Relaxed crystal structures

CsNaAsH (P3m1), relaxed in r2SCAN+rVV10:
{"group": "P3m1", "cell": {"a": 5.2, "c": 4.845}, "sites": [["Cs", "1a", 0, 0, 0], ["Na", "1b", "1/3", "2/3", 0.4959], ["As", "1c", "2/3", "1/3", 0.4943], ["H", "1c", "2/3", "1/3", 0.8123]]}

RbNaAsH (P3m1), relaxed in r2SCAN+rVV10:
{"group": "P3m1", "cell": {"a": 5.129, "c": 4.547}, "sites": [["Rb", "1a", 0, 0, 0], ["Na", "1b", "1/3", "2/3", 0.4952], ["As", "1c", "2/3", "1/3", 0.4944], ["H", "1c", "2/3", "1/3", 0.8338]]}

KNaAs2Te4 (P1), relaxed in r2SCAN+rVV10:
{"group": "P1", "cell": {"a": 7.29, "b": 6.667, "c": 6.519, "alpha": 91.45, "beta": 108.01, "gamma": 69.19}, "sites": [["Na", "1a", 0.5, 0.025, 0.704], ["K", "1a", 0.5174, 0.4795, 0.2061], ["As", "1a", 0.0914, 0.1065, 0.0975], ["As", "1a", 0.0939, 0.7001, 0.589], ["Te", "1a", 0.0176, 0.1114, 0.4777], ["Te", "1a", -0.017, 0.7706, 0.9497], ["Te", "1a", 0.4838, 0.9912, 0.1984], ["Te", "1a", 0.4884, 0.5241, 0.6992]]}

NaSrAsTe3 (P1), relaxed in r2SCAN+rVV10:
{"group": "P1", "cell": {"a": 4.684, "b": 7.787, "c": 6.49, "alpha": 64.37, "beta": 85.35, "gamma": 71.48}, "sites": [["Na", "1a", 0.333, 0.333, 0.333], ["Sr", "1a", 0.648, 0.6606, 0.6676], ["As", "1a", 0.1065, -0.0023, 0.0605], ["Te", "1a", 0.3109, 0.3075, 0.8437], ["Te", "1a", 0.6144, 0.6932, 0.1549], ["Te", "1a", -0.0096, 0.0096, 0.4614]]}

NaAsTe2 (P21), relaxed in r2SCAN+rVV10:
{"group": "P2_1", "cell": {"a": 4.388, "b": 5.965, "c": 9.089, "beta": 89.35}, "sites": [["Na", "2a", 0.1761, 0.529, 0.6143], ["As", "2a", 0.8766, 0.025, 0.8674], ["Te", "2a", 0.7458, 0.4613, 0.8992], ["Te", "2a", 0.2913, 0.0283, 0.6533]]}

NaAsTe2 (C2), relaxed in r2SCAN+rVV10:
{"group": "C2", "cell": {"a": 14.705, "b": 6.055, "c": 6.326, "beta": 121.37}, "sites": [["Na", "4c", 0.138, 0.537, 0.3883], ["As", "4c", 0.1414, 0.0554, 0.8288], ["Te", "4c", 0.1377, 0.493, 0.8898], ["Te", "4c", 0.1053, 0.037, 0.3791]]}

NaAsTe2 (Pc), relaxed in r2SCAN+rVV10:
{"group": "Pn", "cell": {"a": 4.463, "b": 8.989, "c": 6.056, "beta": 82.99}, "sites": [["Na", "2a", 0.248, 0.6096, 0.52], ["As", "2a", 0.8224, 0.8813, 0.0477], ["Te", "2a", 0.7174, 0.8861, 0.4894], ["Te", "2a", 0.1994, 0.6569, 0.0231]]}

Na2SbAsTe4 (P1), relaxed in r2SCAN:
{"group": "P1", "cell": {"a": 4.431, "b": 6.199, "c": 9.205, "alpha": 90.49, "beta": 90.14, "gamma": 86.84}, "sites": [["Na", "1a", 0.19, 0.529, 0.6143], ["Na", "1a", 0.7677, 0.0483, 0.3736], ["As", "1a", 0.8274, 0.0546, 0.8556], ["Sb", "1a", 0.1652, 0.5348, 0.1242], ["Te", "1a", 0.7132, 0.481, 0.8773], ["Te", "1a", 0.2144, 0.992, 0.0913], ["Te", "1a", 0.2292, 0.0262, 0.6447], ["Te", "1a", 0.6908, 0.5514, 0.3479]]}

Na3AsTe3 (R3m), relaxed in r2SCAN:
{"group": "R3m", "cell": {"a": 11.789, "c": 5.92}, "sites": [["Na", "9b", 0.1657, 0.8343, 0], ["As", "3a", 0, 0, 0.6414], ["Te", "9b", 0.2166, 0.7834, 0.4953]]}

NaAsTe2 (Ccc2), relaxed in r2SCAN+rVV10:
{"group": "Ccc2", "cell": {"a": 12.326, "b": 12.562, "c": 6.109}, "sites": [["Na", "8d", 0.1236, 0.3728, 0.508], ["As", "8d", 0.1154, 0.153, 0.0232], ["Te", "8d", 0.1112, 0.1212, 0.4523], ["Te", "8d", 0.1369, 0.3641, 0.0066]]}
